Relaxed structures: amorphous SiO2/HfO2 with an oxide layer of 75% Tc and 25% In

Each slab has the added oxide between SiO2 below and HfO2 above. Learned potentials melted, quenched and relaxed it. DFT then relaxed only its middle, for up to 12 steps.

A slab (Hf24In2O120Si24Tc6), relaxed in r2SCAN:
176
Lattice="10.5 0 0 0 10.5 0 0 0 32" pbc="T T F"
O 6.931 1.698 5.396
O 6.355 4.455 5.626
O 7.755 9.486 5.62
O 8.863 3.273 5.745
O 6.727 7.056 5.895
Si 7.271 3.165 6.04
O 9.401 7.14 5.983
Si 6.895 0.259 6.198
O 0.881 2.665 6.233
O 5.298 10.439 6.2
O 4.234 6.1 6.31
Si 8.002 7.991 6.282
Si 5.842 5.8 6.441
O 1.516 6.285 6.449
O 3.029 1.208 6.818
O 3.01 3.944 6.84
Si 10.006 3.238 6.882
Si 2.876 5.554 7.034
Si 10.464 6.344 6.989
Si 2.219 2.569 7.152
O 10.113 4.796 7.328
Si 4.367 0.51 7.403
O 7.133 3.147 7.653
O 7.339 0.576 7.756
O 8.03 8.326 7.866
O 6.109 5.636 8.028
O 9.803 2.257 8.201
O 5.075 1.674 8.306
O 10.271 7.116 8.413
O 4.183 9.731 8.365
Si 6.678 1.872 8.523
O 2.779 5.827 8.633
O 1.797 2.549 8.732
Si 8.895 7.682 9.071
O 5.789 7.896 9.319
Si 0.367 2.326 9.426
Si 6.411 6.413 9.413
O 8.021 6.419 9.598
Si 4.526 8.843 9.688
O 7.128 2.064 10.054
Si 2.684 6.313 10.137
O 3.346 7.803 10.192
O 0.554 1.031 10.407
O 10.463 3.577 10.366
O 9.012 8.629 10.404
O 5.84 5.692 10.723
O 1.181 6.445 10.73
O 3.384 5.058 10.929
O 4.871 9.861 10.865
Si 7.019 2.628 11.569
Si 4.832 4.831 11.628
O 5.601 3.405 11.739
Si 1.174 1.141 11.914
Si 10 3.606 11.919
O 8.377 3.447 11.967
Si 8.719 8.331 11.991
O 2.745 1.138 12.087
Si 0.693 6.407 12.275
O 7.27 7.625 12.266
O 10.018 7.512 12.53
O 6.928 1.393 12.598
O 0.308 2.348 12.618
O 0.006 4.971 12.603
In 4.056 10.145 12.653
O 0.693 10.272 12.776
O 8.579 9.719 12.902
O 4.516 7.837 13.017
O 4.513 5.321 13.141
O 2.059 6.683 13.125
Si 6.153 8.002 13.415
O 6.112 9.668 13.416
Si 7.398 0.253 13.625
Si 3.593 6.569 13.683
Tc 10.341 0.016 14.365
O 8.851 1.018 14.381
O 3.316 10.027 14.614
O 6.499 7.354 14.797
O 10.104 9.063 15.128
O 6.686 0.649 15.173
O 0.887 0.89 15.315
O 3.577 6.633 15.252
O 7.992 2.977 16.36
In 5.259 6.868 16.392
Tc 3.398 9.821 16.375
O 4.889 8.973 16.64
Tc 7.406 1.44 16.663
O 1.974 9.041 16.763
O 3.559 0.917 16.998
O 3.392 3.943 17.006
O 6.533 5.534 17.211
O 1.284 5.667 17.231
O 8.649 0.493 17.294
O 6.107 1.511 17.817
Tc 2.716 5.197 17.917
O 3.879 6.517 18.026
O 9.05 6.033 18.403
Tc 7.429 5.838 18.739
O 6.908 7.56 18.945
O 3.516 9.584 18.945
Hf 4.518 0.8 19.097
O 7.359 4.07 19.189
O 10.177 3.715 19.351
O 2.422 4.624 19.538
O 3.045 1.847 19.624
O 5.557 10.192 20.437
O 5.229 2.149 20.744
O 8.773 2.077 20.709
O 4.911 4.623 20.744
O 7.012 5.855 20.66
O 1.528 7.535 20.772
Hf 3.161 8.8 20.771
O 8.601 9.937 20.772
O 1.331 10.087 20.764
O 8.731 7.514 20.916
O 4.904 7.683 20.906
Hf 3.392 3.316 20.981
Tc 10.122 3.316 20.971
Hf 6.865 8.588 20.963
O 1.3 2.593 21.082
Hf 6.692 3.675 21.176
Hf 10.282 8.806 21.271
O 0.277 4.888 21.719
O 8.616 4.178 21.787
Hf 4.951 6.105 22.235
O 3.405 10.217 22.195
Hf 5.213 0.745 22.322
Hf 1.528 0.873 22.305
O 3.092 4.942 22.324
Hf 8.376 6.131 22.338
Hf 8.533 0.762 22.354
Hf 1.618 6.273 22.382
O 6.816 10.051 22.598
O 6.836 2.141 22.73
O 3.32 2.173 22.721
O 6.783 7.456 22.743
O 10.209 2.147 22.801
O 6.53 4.903 22.8
O 10.287 7.354 22.831
O 3.244 7.479 22.804
O 10.288 10.134 22.759
O 1.516 1.035 24.455
O 5.019 1.036 24.454
O 8.514 1.03 24.452
O 1.51 6.284 24.453
O 5.017 6.286 24.45
O 8.52 6.279 24.451
O 1.517 3.56 24.643
O 5.016 3.562 24.641
O 8.516 3.555 24.647
O 1.516 8.81 24.644
O 5.016 8.812 24.642
O 8.518 8.807 24.644
Hf 3.266 2.445 24.936
Hf 6.765 2.442 24.937
Hf 10.266 2.442 24.936
Hf 3.265 7.696 24.933
Hf 6.765 7.694 24.932
Hf 10.266 7.69 24.937
Hf 1.516 5.028 26.035
Hf 5.016 5.029 26.032
Hf 8.516 5.027 26.035
Hf 1.516 10.277 26.037
Hf 5.017 10.278 26.035
Hf 8.516 10.276 26.035
O 3.266 1.07 26.407
O 6.767 1.069 26.411
O 10.264 1.067 26.407
O 3.264 6.32 26.403
O 6.765 6.321 26.403
O 10.263 6.318 26.412
O 3.267 3.879 26.461
O 6.763 3.879 26.462
O 10.267 3.877 26.462
O 3.267 9.128 26.463
O 6.765 9.128 26.458
O 10.267 9.126 26.463

A slab (Hf24In2O120Si24Tc6), relaxed in r2SCAN:
176
Lattice="10.5 0 0 0 10.5 0 0 0 32" pbc="T T F"
O 0.493 5.216 5.299
O 2.573 7.153 5.487
O 10.473 7.84 5.742
O 10.097 2.412 5.903
Si 1.056 6.641 5.925
O 5.292 7.533 6.007
O 3.752 9.564 6.039
O 7.954 8.522 6.152
Si 0.107 3.94 6.291
Si 3.743 7.962 6.339
O 7.368 5.939 6.367
O 5.491 1.182 6.505
Si 6.806 7.455 6.622
O 10.063 10.273 6.629
Si 9.496 8.738 6.694
O 2.925 1.389 6.778
Si 4.159 0.345 6.931
O 8.011 1.134 7.039
Si 9.605 1.288 7.011
O 1.523 3.655 6.995
O 6.892 3.44 7.159
O 9.396 4.462 7.229
Si 6.64 1.864 7.437
Si 7.82 4.749 7.392
O 1.114 6.364 7.517
Si 2.595 2.684 7.669
O 3.295 7.754 7.904
O 3.906 3.559 7.988
O 6.683 7.696 8.234
O 9.544 8.254 8.256
O 10.08 1.79 8.505
O 5.128 5.672 8.456
O 4.412 10.347 8.468
Si 2.109 6.927 8.649
O 7.615 5.301 8.911
O 6.284 1.548 9.002
O 2.072 2.208 9.105
Si 4.027 4.717 9.109
Si 6.416 6.373 9.119
O 2.712 5.625 9.389
Si 5.274 0.465 9.7
Si 0.595 2.176 9.716
O 1.217 7.816 9.671
Si 10.092 8.028 9.76
O 0.376 3.599 10.499
O 4.45 4.11 10.535
O 9.421 6.741 10.516
O 6.091 6.72 10.622
O 6.048 9.838 10.594
O 4.255 1.191 10.723
O 9.704 9.281 10.712
O 0.651 1.033 10.837
Si 0.817 4.024 12.03
Si 4.019 4.247 12.093
Si 9.256 6.427 12.115
O 2.392 4.506 12.175
Si 6.168 6.542 12.213
Si 6.257 9.611 12.21
Si 4.084 1.232 12.334
Si 9.39 9.384 12.314
Si 0.964 1.087 12.423
O 10.298 5.22 12.497
O 7.705 6.046 12.524
O 7.841 9.867 12.531
O 2.551 0.791 12.722
O 5.005 5.459 12.678
O 5.912 8.082 12.72
O 4.329 2.794 12.791
O 5.221 0.189 12.918
O 0.651 2.632 12.901
O 9.595 7.848 12.874
O 10.448 10.438 13.006
O 8.666 9.184 15.544
O 3.75 4.323 15.679
O 5.416 2.166 15.975
O 6.42 4.697 16.397
O 0.411 7.997 16.473
Tc 5.015 3.676 16.562
Tc 9.333 8.402 16.872
O 2.963 1.98 17.168
O 8.44 6.92 17.302
O 6.62 9.368 17.511
O 1.851 6.272 18.027
In 7.385 5.349 18.227
O 4.762 3.733 18.346
O 8.72 3.841 18.333
O 5.761 6.816 18.284
O 9.345 9.455 18.264
O 0.287 1.556 18.586
Tc 2.214 1.78 18.658
O 2 0.04 18.81
Tc 5.974 8.481 18.776
O 1.507 3.432 19.015
O 4.494 9.126 19.206
Hf 9.961 3.193 19.588
Tc 1.389 6.433 19.625
O 10.461 5.411 19.81
O 0.969 8.085 19.803
In 0.005 10.301 19.858
O 3.31 1.902 20.125
O 7.105 8.478 20.124
O 6.281 1.789 20.192
O 6.702 4.885 20.184
O 9.069 1.417 20.273
Hf 5.255 3.351 20.283
O 2.893 5.816 20.461
O 9.002 3.578 21.546
O 9.459 9.528 21.544
O 1.091 0.315 21.67
Hf 7.722 1.671 21.653
O 3.881 3.525 21.902
O 8.696 6.792 21.94
O 1.234 3.328 21.968
O 0.994 6.468 21.966
O 5.982 6.765 22.03
O 6.457 3.36 22.125
Hf 7.723 5.066 22.149
Hf 2.623 1.488 22.186
Hf 7.83 8.623 22.153
O 3.831 10.373 22.196
O 6.801 10.396 22.201
Hf 2.302 5.013 22.343
O 9.19 1.493 23.233
O 3.745 7.705 23.181
Hf 10.472 10.216 23.345
Hf 10.277 3.208 23.418
Hf 5.228 0.064 23.497
Hf 10.261 6.863 23.469
Hf 5.1 3.346 23.595
O 4.015 5.303 23.627
Tc 5.137 6.852 23.553
O 9.169 4.966 23.654
O 3.919 1.743 23.796
O 9.01 8.623 23.795
O 1.216 1.53 23.923
O 6.448 5.231 23.936
O 6.209 8.455 23.917
O 1.058 8.573 23.942
O 6.412 1.694 23.984
O 1.207 5.019 24.027
O 0.003 3.336 25.603
O 5.251 3.341 25.613
O 0 6.835 25.604
O 5.25 6.838 25.614
O 0.002 10.335 25.607
O 5.251 10.338 25.611
O 2.532 3.333 25.808
O 7.781 3.334 25.799
O 2.531 6.836 25.809
O 7.778 6.832 25.805
O 2.531 10.334 25.811
O 7.781 10.334 25.797
Hf 1.418 1.584 26.093
Hf 6.666 1.583 26.089
Hf 1.419 5.084 26.089
Hf 6.664 5.082 26.096
Hf 1.417 8.583 26.092
Hf 6.666 8.584 26.091
Hf 4.004 3.334 27.2
Hf 9.254 3.331 27.188
Hf 4.004 6.834 27.201
Hf 9.255 6.83 27.19
Hf 4.005 10.334 27.199
Hf 9.252 10.332 27.189
O 0.049 1.587 27.563
O 2.859 1.584 27.625
O 5.301 1.587 27.565
O 8.108 1.582 27.612
O 0.05 5.081 27.56
O 2.858 5.085 27.62
O 5.301 5.085 27.575
O 8.109 5.08 27.618
O 0.05 8.58 27.564
O 2.86 8.585 27.624
O 5.303 8.587 27.57
O 8.109 8.585 27.613

A slab (Hf24In2O120Si24Tc6), relaxed in r2SCAN:
176
Lattice="10.5 0 0 0 10.5 0 0 0 32" pbc="T T F"
O 1.396 0.926 5.408
O 4.021 1.155 5.45
O 2.792 8.955 5.455
O 6.609 2.054 5.604
O 0.823 3.657 5.713
Si 2.76 0.124 5.868
O 9.337 1.757 5.855
O 4.261 6.503 5.905
O 4.731 3.863 5.978
Si 0.438 2.083 6.098
Si 5.057 2.26 6.136
O 1.676 6.366 6.303
Si 2.963 7.455 6.286
O 9.622 5.495 6.515
Si 7.914 2.068 6.609
Si 0.707 5.04 6.652
Si 5.08 5.308 6.703
O 6.716 5.609 6.716
O 8.079 3.522 7.313
Si 8.201 5.135 7.285
O 2.84 0.066 7.487
O 0.707 1.94 7.68
O 5.08 1.998 7.749
O 7.493 1.018 7.799
O 3.342 8.028 7.763
O 5.368 9.921 8.062
O 1.086 4.467 8.164
O 4.499 5.243 8.232
Si 3.788 9.513 8.256
Si 6.01 0.874 8.478
O 8.447 5.785 8.742
Si 0.792 3.009 8.883
O 9.424 8.186 9.381
O 9.821 3.043 9.565
Si 9.282 6.659 9.74
Si 4.344 5.541 9.835
O 3.612 9.556 9.86
O 9.271 0.424 9.993
O 1.813 2.415 9.971
O 5.989 1.074 10.053
O 4.208 7.097 10.23
O 3.017 4.831 10.456
Si 9.468 9.42 10.545
O 5.654 4.948 10.607
Si 9.361 1.929 10.656
O 9.966 5.941 10.916
Si 4.032 8.495 11.03
O 7.933 2.392 11.197
O 0.421 9.263 11.173
O 8.136 8.993 11.352
Si 6.511 1.669 11.47
Si 1.609 1.989 11.55
O 5.49 8.741 11.712
O 10.496 1.896 11.802
O 2.235 0.562 11.896
O 5.485 2.749 12.05
Si 2.727 4.667 12.07
O 2.812 8.561 12.098
Si 5.593 4.372 12.152
Si 6.862 9.318 12.347
Si 1.57 9.623 12.32
O 2.288 3.151 12.419
O 6.724 0.425 12.452
O 1.503 5.625 12.494
Si 10.411 5.921 12.585
O 4.181 4.944 12.763
O 6.957 4.783 12.881
O 9.965 7.311 13.113
O 9.555 4.691 13.171
O 0.853 9.715 13.731
O 7.396 8.738 13.752
Si 8.156 4.31 13.909
O 8.157 2.784 14.34
In 9.563 8.899 14.323
O 5.231 9.892 14.632
O 5.652 3.933 15.097
O 7.889 5.296 15.25
O 0.758 5.558 15.395
O 8.393 10.375 15.362
Tc 6.578 9.644 15.608
O 9.858 7.887 16.122
In 8.269 1.805 16.166
O 10.387 2.253 16.31
O 6.565 8.133 16.281
Tc 6.49 4.702 16.35
Tc 0.427 6.603 16.671
O 6.382 0.28 16.843
O 5.135 5.685 16.824
O 1.69 0.204 16.923
O 7.077 3.235 17.131
O 1.851 7.307 17.145
Tc 1.119 1.691 17.427
O 2.458 2.771 17.71
O 10.161 5.736 17.985
O 7.17 5.559 18.052
O 8.354 1.268 18.433
O 3.317 5.474 18.582
O 0.342 1.536 18.912
Hf 5.22 5.8 19.027
O 5.222 3.706 19.294
O 2.237 8.711 19.424
O 9.023 3.538 19.511
Hf 8.656 5.785 19.522
Hf 3.013 3.821 19.56
O 8.594 7.731 19.602
O 5.312 7.628 19.762
Tc 8.812 1.89 19.996
O 1.324 3.991 20.449
O 9.431 0.299 20.63
O 1.442 0.35 20.832
O 6.982 5.203 20.776
O 7.292 2.025 20.936
O 4.128 5.12 20.968
O 9.884 5.698 21.039
Tc 2.021 9.176 21.007
O 3.745 2.51 21.078
Hf 8.836 8.793 21.209
O 6.976 9.719 21.182
O 3.775 10.153 21.195
Hf 5.52 3.502 21.299
Hf 5.216 8.674 21.401
O 0.431 8.558 21.49
O 9.909 2.442 21.646
O 3.081 7.819 21.841
Hf 0.304 4.333 22.107
O 5.52 7.161 22.63
O 8.275 7.575 22.56
Hf 6.973 0.609 22.718
Hf 0.343 0.836 22.655
Hf 3.508 1.168 22.66
O 5.502 1.994 22.746
Hf 7.335 5.898 22.718
Hf 3.732 6.039 22.694
O 1.768 2.176 22.948
O 5.463 4.683 23.094
O 1.999 5.002 23.07
O 1.976 10.092 23.125
O 8.934 10.332 23.062
O 8.844 4.591 23.158
O 5.425 9.967 23.188
O 0.181 0.718 24.79
O 3.691 0.718 24.792
O 7.18 0.718 24.792
O 0.185 5.969 24.789
O 3.689 5.967 24.791
O 7.183 5.968 24.791
O 0.185 3.438 24.979
O 3.687 3.437 24.981
O 7.189 3.438 24.983
O 0.181 8.689 24.993
O 3.684 8.688 24.99
O 7.179 8.687 24.991
Hf 1.937 4.552 25.267
Hf 5.437 4.555 25.267
Hf 8.937 4.553 25.269
Hf 1.933 9.8 25.274
Hf 5.433 9.805 25.279
Hf 8.929 9.801 25.276
Hf 0.183 1.965 26.373
Hf 3.685 1.966 26.374
Hf 7.185 1.967 26.376
Hf 0.182 7.212 26.379
Hf 3.683 7.213 26.379
Hf 7.179 7.212 26.38
O 1.933 0.666 26.746
O 8.93 0.667 26.748
O 1.933 5.913 26.745
O 5.434 5.915 26.749
O 8.933 5.915 26.747
O 5.434 0.67 26.755
O 1.934 3.108 26.792
O 5.436 3.112 26.794
O 8.938 3.11 26.798
O 1.933 8.355 26.802
O 5.43 8.359 26.808
O 8.929 8.356 26.803

A slab (Hf24In2O120Si24Tc6), relaxed in r2SCAN:
176
Lattice="10.5 0 0 0 10.5 0 0 0 32" pbc="T T F"
O 1.267 0.123 5.468
O 2.345 2.781 5.64
O 0.49 7.967 5.572
O 6.557 0.323 5.662
O 9.202 10.196 5.709
O 3.813 0.568 5.78
O 9.549 5.747 5.96
Si 0.176 9.542 6.04
Si 2.338 1.19 6.097
O 1.743 5.409 6.125
O 5.148 8.707 6.069
O 7.135 4.186 6.286
Si 5.132 10.328 6.325
O 4.388 4.452 6.353
Si 0.481 6.482 6.358
O 7.004 6.656 6.381
Si 2.765 4.144 6.495
Si 7.849 10.387 6.593
Si 8.097 5.47 6.661
Si 6.256 7.944 7
Si 5.749 4.013 7.176
O 7.51 8.94 7.264
O 1.971 1.234 7.681
O 5.652 2.505 7.73
O 0.181 9.492 7.654
O 7.8 0.941 7.855
O 0.517 6.892 7.932
O 5.297 0.058 7.951
O 2.685 3.723 8.065
O 8.501 5.274 8.237
O 5.387 7.601 8.331
Si 6.307 1.23 8.502
O 5.978 4.854 8.567
Si 0.326 8.301 8.722
Si 2.272 2.344 8.81
Si 5.691 6.295 9.3
O 9.346 7.851 9.306
Si 8.619 6.391 9.505
O 3.507 1.813 9.758
O 1.005 2.514 9.798
O 1.304 8.719 9.895
O 7.1 6.712 9.958
O 6.49 1.316 10.063
O 4.525 6.08 10.385
O 9.255 5.803 10.889
O 3.32 9.924 10.972
Si 3.517 1.022 11.18
Si 2.166 8.837 11.242
Si 0.868 2.328 11.398
Si 6.45 0.915 11.616
O 10.043 1.449 11.728
O 2.684 7.4 11.669
O 7.024 9.91 11.847
Si 4.003 6.465 11.878
O 4.895 1.183 12.017
O 2.209 1.581 11.981
O 0.712 3.753 12.117
O 7.455 1.906 12.42
Si 8.886 6.399 12.37
O 9.032 8.051 12.41
O 1.236 9.414 12.496
O 5.112 7.397 12.6
O 3.602 5.192 12.777
O 7.376 6.094 12.843
Si 8.949 1.534 12.932
Si 8.012 9.216 12.971
O 9.857 5.577 13.387
Si 0.039 4.126 13.539
O 8.855 0.014 13.566
Si 6.298 7.018 13.662
O 9.448 2.812 13.867
O 7.058 8.434 14.025
Tc 1.65 9.97 14.202
O 3.307 10.147 14.283
O 0.894 0.939 14.71
O 1.014 4.007 14.8
In 3.94 5.128 14.76
O 5.69 6.208 14.883
O 1.23 8.758 15.255
In 0.006 2.645 16.009
O 4.021 3.388 15.958
O 3.364 6.197 16.418
O 10.12 6.845 16.395
O 9.062 1.315 16.697
O 9.334 4.223 16.849
O 3.97 0.875 17.058
O 1.683 2.401 17.269
Tc 3.423 2.426 17.308
O 5.281 8.141 17.347
O 5.895 5.474 17.602
Tc 10.069 5.663 17.582
Tc 4.657 6.606 17.598
O 1.121 5.205 18.012
O 6.676 1.475 18.11
O 1.673 7.798 18.171
O 0.833 10.327 18.216
Tc 8.326 1.301 18.317
O 3.922 2.992 18.832
O 9.197 6.296 18.962
O 8.697 10.275 19.012
O 9.008 2.673 19.099
O 3.914 6.532 19.148
Tc 1.61 9.154 19.153
O 3.236 9.821 19.235
O 0.273 8.869 20.402
O 10.32 4.64 20.945
O 5.079 1.222 20.954
O 7.83 1.228 20.993
O 2.599 1.258 21.048
O 10.332 1.255 21.005
O 2.611 4.718 21.026
O 5.075 4.714 20.984
O 7.818 4.655 20.993
O 2.574 8.192 20.96
O 5.131 8.243 20.988
O 8.133 8.2 21.051
Hf 9.019 6.283 21.158
Hf 3.898 2.977 21.316
Hf 3.954 6.45 21.315
Hf 3.978 10.01 21.307
Hf 9.125 10.075 21.277
Hf 9.183 2.964 21.359
O 0.109 6.655 22.372
Hf 1.243 1.248 22.504
Hf 6.471 1.228 22.503
Hf 6.462 4.702 22.505
Hf 1.246 4.756 22.451
Hf 6.563 8.222 22.47
Hf 1.295 8.282 22.528
O 0.09 9.922 22.728
O 0.131 2.996 22.799
O 5.337 2.957 22.771
O 5.396 6.486 22.759
O 5.413 9.968 22.773
O 7.91 6.409 22.911
O 2.631 6.507 22.95
O 2.676 9.956 22.933
O 7.907 9.997 22.935
O 2.644 2.999 22.952
O 7.889 2.961 22.959
O 1.508 1.226 24.621
O 6.754 1.232 24.627
O 1.5 4.73 24.625
O 6.752 4.726 24.612
O 1.501 8.22 24.627
O 6.755 8.222 24.62
O 4.032 1.224 24.82
O 9.281 1.228 24.815
O 4.026 4.726 24.813
O 9.279 4.729 24.824
O 4.029 8.224 24.815
O 9.28 8.229 24.828
Hf 2.916 2.975 25.104
Hf 8.165 2.979 25.105
Hf 2.911 6.475 25.109
Hf 8.167 6.477 25.105
Hf 2.917 9.974 25.106
Hf 8.168 9.978 25.11
Hf 0.252 1.228 26.204
Hf 5.5 1.226 26.209
Hf 0.25 4.727 26.212
Hf 5.502 4.725 26.197
Hf 0.252 8.227 26.214
Hf 5.501 8.223 26.202
O 1.545 2.979 26.577
O 4.354 2.977 26.63
O 6.795 2.982 26.577
O 9.603 2.976 26.634
O 1.544 6.478 26.587
O 4.353 6.475 26.629
O 6.793 6.472 26.573
O 9.602 6.478 26.639
O 1.545 9.977 26.577
O 4.354 9.973 26.633
O 6.794 9.975 26.578
O 9.605 9.984 26.638

A slab (Hf24In2O120Si24Tc6), relaxed in r2SCAN:
176
Lattice="10.5 0 0 0 10.5 0 0 0 32" pbc="T T F"
O 7.506 3.908 5.309
O 5.923 6.235 5.498
O 10.264 2.8 5.586
Si 8.931 3.667 6.095
O 4.933 3.802 6.142
Si 6.281 4.722 6.07
O 3.517 6.931 6.127
O 5.306 8.948 6.14
O 1.143 0.468 6.216
O 2.437 2.69 6.222
O 4.754 1.205 6.434
O 9.44 5.187 6.405
Si 5.055 7.336 6.364
Si 0.943 2.064 6.501
O 1.452 8.335 6.622
Si 3.985 2.627 6.771
O 1.377 5.684 6.947
Si 2.263 7.018 7.13
Si 4.836 10.209 7.099
Si 1.723 9.815 7.201
O 8.547 2.899 7.478
O 3.308 9.922 7.526
O 6.855 5.044 7.559
Si 10.419 5.594 7.626
O 5.298 7.05 7.951
O 0.447 2.175 8.071
O 3.798 2.827 8.375
O 10.167 6.987 8.402
O 5.816 10.239 8.404
Si 6.586 6.3 8.543
O 7.691 7.498 8.608
O 1.031 9.946 8.623
Si 9.658 3 8.656
O 2.628 7.058 8.711
O 10.247 4.505 8.808
Si 9.049 7.466 9.498
O 6.158 2.927 9.743
Si 4.568 2.53 9.807
Si 5.267 10.078 9.919
O 8.844 2.563 9.967
O 6.26 5.723 9.978
O 4.255 8.843 10.047
Si 3.084 7.729 10.122
O 9.639 8.838 10.053
Si 0.625 9.502 10.12
O 4.473 0.956 10.239
Si 7.456 2.897 10.75
O 1.735 8.443 10.693
O 8.618 6.566 10.815
O 6.54 9.834 10.901
O 3.814 3.32 11.002
O 0.47 0.242 11.127
O 3.695 6.599 11.129
Si 7.242 5.806 11.257
O 7.583 4.272 11.607
O 7.141 1.737 11.799
Si 7.234 0.171 12.106
O 6.268 6.562 12.324
Si 4.632 6.384 12.444
O 8.739 10.241 12.445
Si 10.14 0.621 12.494
O 9.812 2.218 12.591
Si 3.725 3.438 12.623
O 4.431 4.872 13.005
O 4.543 2.117 13.236
O 2.273 3.484 13.249
O 6.289 0.007 13.427
O 4.141 7.581 13.449
O 0.572 0.388 13.81
Si 5.058 0.84 14.045
In 0.749 2.461 14.025
O 3.983 10.175 14.417
O 7.411 3.521 14.612
Si 4.002 8.566 14.692
O 10.366 4.273 15.215
O 8.34 6.115 15.375
O 5.678 1.435 15.491
O 5.489 8.242 15.498
O 2.848 8.163 15.701
Tc 7.123 2.487 15.887
O 3.512 3.044 15.853
O 8.494 1.511 16.069
O 5.127 5.146 16.108
Tc 9.709 5.559 16.142
O 1.02 2.02 16.246
O 0.299 6.844 16.3
O 8.139 8.688 16.285
O 2.297 5.262 16.586
Tc 3.821 4.378 16.84
Tc 6.586 8.555 16.855
O 6.91 3.431 17.307
Hf 2.539 7.238 17.425
O 0.579 10.122 17.516
O 6.172 10.065 17.516
O 3.126 0.692 17.592
Tc 1.442 1.048 17.577
O 9.266 4.971 17.773
O 6.575 7.307 18.06
O 3.897 6.016 18.272
O 3.958 8.443 18.305
O 4.134 3.435 18.358
O 1.272 7.448 18.897
O 8.384 2.212 19.003
O 1.107 1.9 19.104
In 4.459 10.3 19.122
O 5.674 1.511 19.404
Hf 8.467 4.168 19.501
O 7.875 10.18 19.549
Hf 4.922 7.071 19.684
Hf 4.822 3.234 20.24
O 5.573 5.21 20.162
O 5.675 8.954 20.206
Tc 7.567 1.157 20.258
O 10.197 3.86 20.524
O 2.789 9.792 20.461
O 2.852 4.257 20.599
O 10.325 9.253 20.627
O 6.92 3.334 20.722
Hf 1.474 8.179 20.674
O 8.437 5.702 20.822
Hf 1.48 2.8 20.954
O 3.416 7.044 21.075
O 3.47 1.874 21.181
O 8.975 1.351 21.375
O 6.5 0.689 21.611
O 0.979 6.527 21.865
O 6.243 7.083 21.882
Hf 6.603 5.154 22.049
O 1.124 1.267 22.146
Hf 9.963 5.188 22.132
Hf 6.384 9.065 22.058
Hf 2.949 0.182 22.245
Hf 2.881 5.469 22.167
Hf 10.041 10.319 22.207
O 4.719 4.355 22.545
O 1.245 4.073 22.647
O 1.385 9.301 22.715
O 8.32 9.292 22.716
O 8.291 4.253 22.82
O 4.573 9.471 22.762
O 2.993 0.1 24.367
O 6.494 0.104 24.367
O 9.994 0.099 24.369
O 2.992 5.348 24.352
O 9.996 5.348 24.355
O 6.49 5.352 24.351
O 2.993 2.818 24.552
O 6.495 2.823 24.554
O 9.997 2.818 24.55
O 2.992 8.073 24.559
O 6.495 8.077 24.562
O 9.993 8.073 24.558
Hf 1.245 3.935 24.833
Hf 4.743 3.934 24.833
Hf 8.247 3.935 24.831
Hf 4.743 9.187 24.85
Hf 1.243 9.187 24.85
Hf 8.245 9.188 24.852
Hf 2.994 1.35 25.95
Hf 6.495 1.352 25.949
Hf 9.996 1.353 25.949
Hf 2.992 6.594 25.941
Hf 6.493 6.595 25.941
Hf 9.993 6.596 25.942
O 1.247 0.053 26.326
O 4.745 0.053 26.325
O 8.245 0.055 26.326
O 1.246 5.299 26.31
O 4.742 5.297 26.309
O 8.242 5.3 26.305
O 1.244 2.497 26.368
O 4.743 2.496 26.366
O 8.247 2.497 26.364
O 1.241 7.74 26.372
O 4.742 7.739 26.37
O 8.244 7.741 26.374
